Relaxed structures: Pm-3m ScF3(100) on Pa-3 RuS2(100)

2 cells of ScF3(100) on 1 of RuS2(100), with [01-1] along [010]; the film is strained by −1.5% and −1.5% in the plane and +0.4% along its normal. The learned potential PET-MAD placed the film on the substrate, for up to three pairs of terminations. DFT then relaxed up to 6 Å on each side of the interface, with the rest of the substrate held and the rest of the film rigid, and the same atoms of each slab alone.

The interface (30 F, 16 Ru, 32 S and 10 Sc atoms), relaxed in r2SCAN+rVV10:
88
Lattice="5.6178 0 0 0 5.6178 0 0 0 56" pbc="T T F"
S 4.988 0.564 6.924
S 3.441 3.375 6.928
Ru 5.586 2.696 7.625
Ru 2.845 5.503 7.627
S 2.179 2.099 8.13
S 0.631 4.908 8.132
S 4.995 2.156 9.695
S 3.435 4.965 9.699
Ru 2.824 2.804 10.339
Ru 5.607 5.613 10.338
S 2.17 0.631 10.98
S 0.641 3.44 10.978
S 4.989 0.629 12.522
S 3.438 3.438 12.522
Ru 2.809 0 13.151
Ru 0 2.809 13.151
S 2.18 2.18 13.779
S 0.629 4.989 13.779
S 4.989 2.18 15.331
S 3.438 4.989 15.331
Ru 0 0 15.96
Ru 2.809 2.809 15.96
S 2.18 0.629 16.588
S 0.629 3.438 16.588
S 4.989 0.629 18.14
S 3.438 3.438 18.14
Ru 2.809 0 18.768
Ru 0 2.809 18.768
S 2.18 2.18 19.397
S 0.629 4.989 19.397
S 4.989 2.18 20.949
S 3.438 4.989 20.949
Ru 0 0 21.577
Ru 2.809 2.809 21.577
S 2.18 0.629 22.206
S 0.629 3.438 22.206
S 4.982 0.633 23.745
S 3.438 3.428 23.751
Ru 0.001 2.801 24.378
Ru 2.804 5.614 24.402
S 2.175 2.169 25.035
S 0.635 4.976 25.022
S 5.007 2.126 26.569
S 3.457 4.921 26.564
Ru 2.806 2.74 27.107
Ru 0.032 5.523 27.091
S 2.155 0.615 27.846
S 0.654 3.41 27.766
F 3.586 3.248 29.021
F 0.083 4.865 30.519
F 0.426 1.99 30.582
Sc 4.454 3.258 30.743
Sc 1.698 0.444 30.776
F 3.293 1.598 31.007
F 2.864 4.503 31.102
F 1.442 0.515 32.741
F 4.583 3.292 32.757
Sc 1.593 0.489 34.759
F 0.188 1.894 34.759
F 2.997 1.894 34.759
Sc 4.401 3.298 34.759
F 0.188 4.702 34.759
F 2.997 4.702 34.759
F 1.593 0.489 36.783
F 4.401 3.298 36.783
Sc 1.593 0.489 38.807
F 0.188 1.894 38.807
F 2.997 1.894 38.807
Sc 4.401 3.298 38.807
F 0.188 4.702 38.807
F 2.997 4.702 38.807
F 1.593 0.489 40.831
F 4.401 3.298 40.831
Sc 1.593 0.489 42.854
F 0.188 1.894 42.854
F 2.997 1.894 42.854
Sc 4.401 3.298 42.854
F 0.188 4.702 42.854
F 2.997 4.702 42.854
F 4.439 3.323 44.85
F 1.572 0.477 44.883
Sc 4.397 3.297 46.769
F 2.808 2.135 46.908
F 5.547 1.713 47.011
F 3.215 4.86 46.992
Sc 1.586 0.492 47.087
F 0.342 4.468 47.058
F 1.655 0.581 48.913

The strained slab of Pm-3m ScF3(100) alone (30 F and 10 Sc atoms), relaxed in r2SCAN+rVV10:
40
Lattice="5.6178 0 0 0 5.6178 0 0 0 33.6" pbc="T T F"
F 4.279 3.203 6.727
F 0.366 2.031 8.632
Sc 4.326 3.245 8.561
F 2.681 4.474 8.646
F 5.553 4.895 8.599
F 3.11 1.593 8.689
Sc 1.516 0.439 8.827
F 4.33 3.259 10.721
F 1.48 0.424 10.75
Sc 1.506 0.441 12.753
F 0.102 1.845 12.753
F 2.911 1.845 12.753
Sc 4.315 3.249 12.753
F 0.102 4.654 12.753
F 2.911 4.654 12.753
F 1.506 0.441 14.777
F 4.315 3.249 14.777
Sc 1.506 0.441 16.8
F 0.102 1.845 16.8
F 2.911 1.845 16.8
Sc 4.315 3.249 16.8
F 0.102 4.654 16.8
F 2.911 4.654 16.8
F 1.506 0.441 18.824
F 4.315 3.249 18.824
Sc 1.506 0.441 20.848
F 0.102 1.845 20.848
F 2.911 1.845 20.848
Sc 4.315 3.249 20.848
F 0.102 4.654 20.848
F 2.911 4.654 20.848
F 4.353 3.274 22.843
F 1.486 0.428 22.876
Sc 4.31 3.249 24.762
F 2.722 2.086 24.902
F 5.46 1.664 25.005
F 3.129 4.811 24.985
Sc 1.499 0.443 25.08
F 0.256 4.42 25.052
F 1.569 0.533 26.906
